Relaxed surfaces of Cd4SeTe3 (I-42m)

Miller indices refer to the conventional cell with roughly a = 6.4 Å, c = 12.8 Å. A slab's termination, or an adsorbate's site, needn't be the most stable one. Unless it was free, the lattice is the bulk crystal's, which may come from another functional.

A (001) slab (8 Cd, 2 Se and 6 Te atoms), relaxed in r2SCAN+rVV10:
16
Lattice="6.414 0 0 0 6.414 0 0 0 27.1877" pbc="T T F"
Te 0 3.207 6.847
Cd 5.121 2.109 8.915
Cd 1.293 4.305 8.915
Te 0 0 10.339
Se 3.207 3.207 10.407
Cd 1.714 1.592 11.936
Cd 4.7 4.822 11.936
Te 0 3.207 13.509
Te 3.207 0 13.679
Cd 4.921 1.615 15.252
Cd 1.493 4.799 15.252
Se 0 0 16.781
Te 3.207 3.207 16.849
Cd 1.914 1.098 18.273
Cd 4.5 5.316 18.273
Te 3.207 0 20.341

A (110) slab (20 Cd, 5 Se and 15 Te atoms), relaxed in r2SCAN+rVV10 with the first 16 atoms held:
40
Lattice="7.8472 0 0 -2.6047 7.4023 0 0 0 34.8887" pbc="T T F"
Cd -1.345 6.51 13.894
Te 3.924 0 13.993
Te -1.302 3.701 13.993
Cd 3.881 2.809 14.093
Te 0 0 16.261
Cd 0.108 2.824 16.261
Se 2.621 3.701 16.261
Cd 2.614 6.363 16.261
Cd 3.881 2.809 18.429
Te 3.924 0 18.528
Te -1.302 3.701 18.528
Cd -1.345 6.51 18.628
Se 0 0 20.796
Cd -0.007 2.662 20.796
Te 2.621 3.701 20.796
Cd 2.729 6.525 20.796
Te -2.454 7.295 6.961
Se 2.73 3.624 7.062
Cd 0.472 2.538 7.72
Cd 3.005 6.114 7.72
Cd 3.876 2.812 9.279
Cd -1.391 6.543 9.449
Te 3.911 0.003 9.479
Te 6.538 3.712 9.479
Cd 0.003 2.655 11.743
Te 2.643 3.686 11.705
Cd 2.739 6.519 11.743
Se -2.587 7.39 11.698
Cd -1.299 6.478 22.904
Cd 3.907 2.791 23.121
Te -1.259 3.67 23.118
Te 1.363 7.372 23.118
Te 7.838 0.006 25.225
Se 2.629 3.696 25.292
Cd 0.094 2.832 25.494
Cd 2.602 6.373 25.494
Cd 4.29 2.52 26.926
Cd -0.906 6.199 27.016
Te -1.182 3.593 27.864
Te 1.461 7.325 27.864

A (102) slab (32 Cd, 8 Se and 24 Te atoms), relaxed in r2SCAN+rVV10 with the first 18 atoms held:
64
Lattice="6.414 0 0 0 18.1272 0 0 0 30.4212" pbc="T T F"
Cd 1.533 13.582 11.902
Cd 4.74 6.8 13.988
Te 0 4.525 14.078
Te 0 9.056 14.078
Cd 4.881 11.412 14.068
Se 0 13.588 14.078
Cd 4.881 15.764 14.087
Te 0 18.12 14.078
Cd 4.74 2.249 14.168
Cd 1.674 0.079 16.334
Se 3.207 2.255 16.344
Te 3.207 6.787 16.344
Te 3.207 11.319 16.344
Cd 1.533 13.594 16.254
Te 3.207 15.851 16.344
Cd 1.674 4.431 16.353
Cd 1.533 9.043 16.434
Cd 4.74 2.261 18.519
Te 3.357 2.189 7.038
Te 3.412 6.855 6.997
Te 3.353 15.874 6.995
Se 3.36 11.312 7.174
Cd 2.126 4.548 7.799
Cd 2.112 9.142 7.847
Cd 2.19 13.517 7.854
Cd 1.964 18.088 7.918
Cd 4.865 2.154 9.403
Cd 4.762 11.334 9.391
Cd 4.811 15.953 9.382
Cd 4.708 6.786 9.478
Te 6.41 13.619 9.546
Te 6.412 4.522 9.568
Te 0 9.048 9.627
Se 6.403 18.1 9.609
Cd 1.573 0.008 11.766
Te 3.258 2.266 11.761
Cd 1.686 4.609 11.828
Se 3.258 6.771 11.76
Te 3.236 11.332 11.791
Te 3.242 15.846 11.772
Cd 1.733 8.948 11.874
Cd 4.94 6.896 18.547
Te 0.029 4.512 18.63
Cd 4.893 11.234 18.594
Te 0.035 18.125 18.649
Se 0.051 9.073 18.661
Te 0.051 13.577 18.66
Cd 4.78 15.836 18.655
Te 3.207 6.795 20.794
Se 3.196 15.87 20.812
Te 3.203 2.224 20.875
Cd 1.501 9.057 20.943
Te 3.205 11.321 20.853
Cd 1.555 4.509 21.03
Cd 1.658 13.69 21.019
Cd 1.604 18.018 21.04
Cd 5.171 15.883 22.503
Cd 5.397 2.327 22.567
Cd 5.319 6.702 22.574
Cd 5.333 11.295 22.623
Se 0.153 4.532 23.247
Te 0.205 8.989 23.425
Te 0.15 13.654 23.383
Te 0.146 18.096 23.427
